Relaxed point defects in Mn5Co3B32 (P2/m)

Each is one defect in a periodic cell, named by the atoms that it adds and removes. Nearby atoms may have rearranged, and its site needn't be the most stable one. Unless it was free, the lattice is the bulk crystal's, which may come from another functional.

Cu in place of one Mn atom (B96Co9CuMn14, net moment 16 μB), relaxed in r2SCAN:
120
Lattice="0 8.8418 0 -0.0552 0 9.1989 10.6112 0 0.0012" pbc="T T T"
Cu 0 0 0
Co 5.306 0 0.001
Mn 0 2.996 0
Co 5.306 2.957 0.001
Mn 0 5.846 0
Co 5.306 5.885 0.001
B 2.039 0 0.725
B 7.324 0 0.701
B 1.991 2.95 0.721
B 7.295 2.945 0.734
B 1.991 5.892 0.721
B 7.295 5.896 0.734
B 3.675 0 1.136
B 3.655 2.944 1.123
B 8.959 2.948 1.126
B 3.655 5.898 1.123
B 8.959 5.894 1.126
B 8.983 0 1.152
B 0.994 1.504 1.188
B 6.29 1.468 1.163
B 0.998 4.421 1.186
B 6.283 4.421 1.173
B 0.994 7.338 1.188
B 6.29 7.374 1.163
B 4.635 1.473 1.614
B 9.939 1.499 1.629
B 4.624 4.421 1.609
B 9.936 4.421 1.58
B 9.939 7.343 1.629
B 4.635 7.369 1.614
Mn 2.638 1.471 2.308
Mn 7.934 1.48 2.307
Mn 2.648 4.421 2.317
Mn 7.929 4.421 2.301
Mn 2.638 7.371 2.308
Mn 7.934 7.362 2.307
B 0.638 1.467 2.997
B 5.942 1.472 2.986
B 0.662 4.421 3.031
B 5.942 4.421 2.996
B 0.638 7.375 2.997
B 5.942 7.37 2.986
B 4.29 1.473 3.441
B 9.595 1.496 3.442
B 4.289 4.421 3.441
B 9.591 4.421 3.408
B 9.595 7.346 3.442
B 4.29 7.369 3.441
B 1.614 0 3.49
B 6.917 0 3.467
B 1.619 2.941 3.483
B 6.913 2.945 3.472
B 1.619 5.901 3.483
B 6.913 5.897 3.472
B 3.274 0 3.892
B 8.573 0 3.882
B 3.273 2.945 3.89
B 8.576 2.943 3.88
B 3.273 5.897 3.89
B 8.576 5.899 3.88
Co -0.028 0 4.599
Co 5.278 0 4.6
Co -0.028 2.993 4.599
Co 5.278 2.951 4.6
Co -0.028 5.848 4.599
Co 5.278 5.891 4.6
B 1.983 0 5.318
B 7.282 0 5.308
B 1.98 2.943 5.32
B 7.283 2.945 5.31
B 1.98 5.899 5.32
B 7.283 5.897 5.31
B 3.639 0 5.733
B 8.942 0 5.71
B 3.643 2.945 5.729
B 8.937 2.941 5.717
B 3.643 5.897 5.729
B 8.937 5.901 5.717
B 0.961 1.496 5.758
B 6.266 1.473 5.759
B 0.965 4.421 5.792
B 6.267 4.421 5.759
B 0.961 7.346 5.758
B 6.266 7.369 5.759
B 4.614 1.472 6.214
B 9.918 1.467 6.203
B 4.614 4.421 6.204
B 9.894 4.421 6.169
B 4.614 7.37 6.214
B 9.918 7.375 6.203
Mn 2.622 1.48 6.893
Mn 7.918 1.471 6.892
Mn 2.627 4.421 6.899
Mn 7.908 4.421 6.884
Mn 2.622 7.362 6.893
Mn 7.918 7.371 6.892
B 0.617 1.499 7.571
B 5.921 1.473 7.586
B 0.62 4.421 7.62
B 5.932 4.421 7.592
B 0.617 7.343 7.571
B 5.921 7.369 7.586
B 1.573 0 8.048
B 4.266 1.468 8.037
B 9.562 1.504 8.012
B 4.273 4.421 8.027
B 9.558 4.421 8.014
B 9.562 7.338 8.012
B 4.266 7.374 8.037
B 6.881 0 8.064
B 1.597 2.948 8.074
B 6.901 2.944 8.077
B 1.597 5.894 8.074
B 6.901 5.898 8.077
B 3.232 0 8.499
B 8.517 0 8.475
B 3.261 2.945 8.466
B 8.565 2.95 8.479
B 3.261 5.896 8.466
B 8.565 5.892 8.479

Cu in place of one Co atom (B96Co8CuMn15, net moment 14 μB), relaxed in r2SCAN:
120
Lattice="0 8.8418 0 -0.0552 0 9.1989 10.6112 0 0.0012" pbc="T T T"
Mn 0 0 0
Co 5.306 0 0.001
Mn 0 2.95 0
Co 5.306 2.966 0.001
Mn 0 5.892 0
Co 5.306 5.876 0.001
B 1.989 0 0.73
B 7.295 0 0.724
B 1.989 2.949 0.733
B 7.292 2.95 0.722
B 1.989 5.893 0.733
B 7.292 5.892 0.722
B 3.654 0 1.123
B 8.955 0 1.117
B 3.652 2.948 1.128
B 8.956 2.946 1.114
B 3.652 5.894 1.128
B 8.956 5.896 1.114
B 0.992 1.474 1.178
B 6.282 1.488 1.153
B 0.992 4.421 1.181
B 6.282 4.421 1.171
B 0.992 7.368 1.178
B 6.282 7.354 1.153
B 4.63 1.472 1.601
B 9.938 1.473 1.571
B 4.623 4.421 1.608
B 9.937 4.421 1.568
B 4.63 7.369 1.601
B 9.938 7.369 1.571
Mn 2.642 1.474 2.319
Mn 7.937 1.485 2.282
Mn 2.64 4.421 2.322
Mn 7.936 4.421 2.29
Mn 2.642 7.368 2.319
Mn 7.937 7.357 2.282
B 5.942 1.485 2.939
B 5.942 7.357 2.939
B 0.651 1.474 3.013
B 0.657 4.421 3.017
B 5.939 4.421 2.985
B 0.651 7.368 3.013
B 6.897 0 3.434
B 4.286 1.496 3.419
B 9.592 1.469 3.415
B 4.289 4.421 3.444
B 9.596 4.421 3.413
B 4.286 7.346 3.419
B 9.592 7.372 3.415
B 1.612 0 3.49
B 1.62 2.945 3.494
B 6.911 2.947 3.457
B 1.62 5.897 3.494
B 6.911 5.895 3.457
B 3.247 0 3.895
B 8.561 0 3.876
B 3.273 2.948 3.899
B 8.576 2.945 3.864
B 3.273 5.894 3.899
B 8.576 5.897 3.864
Co -0.028 0 4.599
Cu 5.278 0 4.6
Co 5.278 2.945 4.6
Co -0.028 2.951 4.599
Co -0.028 5.891 4.599
Co 5.278 5.897 4.6
B 1.995 0 5.324
B 7.309 0 5.305
B 1.98 2.945 5.336
B 7.283 2.948 5.301
B 1.98 5.897 5.336
B 7.283 5.894 5.301
B 8.944 0 5.71
B 3.645 2.947 5.743
B 8.936 2.945 5.706
B 3.645 5.895 5.743
B 8.936 5.897 5.706
B 3.659 0 5.766
B 0.964 1.469 5.785
B 6.271 1.496 5.781
B 0.96 4.421 5.787
B 6.267 4.421 5.756
B 6.271 7.346 5.781
B 0.964 7.372 5.785
B 9.905 1.474 6.187
B 4.617 4.421 6.215
B 9.899 4.421 6.184
B 9.905 7.368 6.187
B 4.614 1.485 6.262
B 4.614 7.357 6.262
Mn 2.619 1.485 6.918
Mn 7.914 1.474 6.881
Mn 2.62 4.421 6.91
Mn 7.916 4.421 6.878
Mn 2.619 7.357 6.918
Mn 7.914 7.368 6.881
B 0.618 1.473 7.629
B 5.926 1.472 7.599
B 0.619 4.421 7.632
B 5.933 4.421 7.592
B 0.618 7.369 7.629
B 5.926 7.369 7.599
B 4.274 1.488 8.048
B 9.564 1.474 8.022
B 4.274 4.421 8.029
B 9.564 4.421 8.019
B 4.274 7.354 8.048
B 9.564 7.368 8.022
B 1.601 0 8.084
B 6.902 0 8.077
B 1.6 2.946 8.086
B 6.904 2.948 8.072
B 1.6 5.896 8.086
B 6.904 5.894 8.072
B 3.262 0 8.476
B 8.567 0 8.47
B 8.567 2.949 8.467
B 3.264 2.95 8.478
B 3.264 5.892 8.478
B 8.567 5.893 8.467

Cu in place of one B atom (B95Co9CuMn15, net moment 14.3 μB), relaxed in r2SCAN:
120
Lattice="0 8.8418 0 -0.0552 0 9.1989 10.6112 0 0.0012" pbc="T T T"
Mn 0.002 5.895 0.016
B 1.987 0.005 0.729
B 1.987 2.943 0.729
B 7.286 2.949 0.696
B 7.286 5.895 0.726
B 7.286 8.84 0.696
B 1.99 5.895 0.75
B 3.655 0 1.12
B 8.952 0.02 1.117
B 6.242 1.474 1.134
B 3.655 2.948 1.12
B 8.952 2.928 1.117
B 3.656 5.895 1.135
B 8.948 5.895 1.114
B 0.981 1.474 1.191
B 0.987 4.415 1.193
B 6.273 4.421 1.156
B 0.987 7.374 1.193
B 6.273 7.368 1.156
B 9.932 1.474 1.493
B 4.61 1.474 1.602
B 4.62 4.422 1.61
B 9.926 4.414 1.57
B 4.62 7.367 1.61
B 9.926 7.375 1.57
Mn 7.845 1.474 2.17
Mn 2.675 1.474 2.307
Mn 2.64 4.421 2.32
Mn 7.92 4.425 2.289
Mn 2.64 7.368 2.32
Mn 7.92 7.364 2.289
B 0.789 1.474 2.948
B 5.943 1.474 2.963
B 0.662 4.417 3.041
B 5.927 4.429 2.972
B 0.662 7.372 3.041
B 5.927 7.36 2.972
B 6.876 -0.001 3.434
B 4.303 1.474 3.437
B 6.876 2.948 3.434
B 4.287 4.421 3.444
B 9.591 4.419 3.418
B 4.287 7.368 3.444
B 9.591 7.37 3.418
B 1.626 0.013 3.506
B 1.626 2.935 3.506
B 1.622 5.895 3.493
B 6.903 5.895 3.459
Cu 9.584 1.474 3.571
B 3.292 2.949 3.894
B 8.477 3.083 3.911
B 3.27 5.895 3.901
B 8.567 5.895 3.864
B 8.477 8.706 3.911
B 3.292 8.84 3.894
Co 5.264 0.001 4.615
Co 5.264 2.947 4.615
Co -0.027 5.895 4.615
Co 5.273 5.895 4.598
Co 0.057 3.084 4.718
Co 0.057 8.705 4.718
B 1.996 2.95 5.349
B 7.263 2.974 5.297
B 1.994 5.895 5.346
B 7.276 5.895 5.299
B 1.996 8.839 5.349
B 7.263 8.815 5.297
B 6.27 1.474 5.746
B 3.639 2.953 5.741
B 8.93 2.962 5.668
B 3.651 5.895 5.74
B 8.928 5.895 5.706
B 3.639 8.836 5.741
B 8.93 8.827 5.668
B 0.962 1.474 5.789
B 6.26 4.425 5.761
B 0.98 4.456 5.828
B 0.98 7.333 5.828
B 6.26 7.365 5.761
B 9.9 1.474 6.138
B 4.618 1.474 6.202
B 4.617 4.423 6.214
B 9.902 4.438 6.194
B 4.617 7.366 6.214
B 9.902 7.351 6.194
Mn 2.631 1.474 6.911
Mn 7.922 1.474 6.863
Mn 2.637 4.436 6.922
Mn 7.914 4.439 6.884
Mn 7.914 7.35 6.884
Mn 2.637 7.353 6.922
B 0.633 1.474 7.635
B 5.939 1.474 7.582
B 5.935 4.423 7.585
B 5.935 7.366 7.585
B 0.632 4.436 7.651
B 0.632 7.353 7.651
B 4.286 1.474 8.019
B 9.572 1.474 7.994
B 4.284 4.425 8.032
B 9.567 4.427 8.015
B 4.284 7.364 8.032
B 9.567 7.362 8.015
B 1.611 -0.001 8.088
B 1.611 2.948 8.088
B 6.909 2.954 8.065
B 1.613 5.895 8.114
B 6.905 5.895 8.072
B 6.909 8.835 8.065
B 8.57 2.954 8.444
B 8.57 8.835 8.444
B 3.273 2.948 8.468
B 3.275 5.895 8.48
B 8.569 5.895 8.47
B 3.273 8.841 8.468
Mn -0.054 2.966 9.171
Co 5.246 2.959 9.176
Co 5.252 5.895 9.193
Mn -0.054 8.823 9.171
Co 5.246 8.83 9.176
